Relaxed structures: In2TiFCl4

In In2TiFCl4, a fraction x of the Ti atoms was replaced by V. Every composition used one cell of 16 atoms with 2 of these sites, and the atoms and the lattice relaxed.

In2TiFCl4 (P4/mmm), spin-polarized, relaxed in PBEsol (VASP):
{"group": "P4/mmm", "cell": {"a": 7.252, "c": 3.906}, "sites": [["Cl", "4j", 0.2344, 0.2344, 0], ["F", "1b", 0, 0, 0.5], ["In", "2e", 0, 0.5, 0.5], ["Ti", "1a", 0, 0, 0]]}

In2VFCl4 (P4/mmm), spin-polarized, relaxed in PBEsol (VASP):
{"group": "P4/mmm", "cell": {"a": 7.212, "c": 3.847}, "sites": [["Cl", "4j", 0.2318, 0.2318, 0], ["F", "1b", 0, 0, 0.5], ["In", "2e", 0, 0.5, 0.5], ["V", "1a", 0, 0, 0]]}
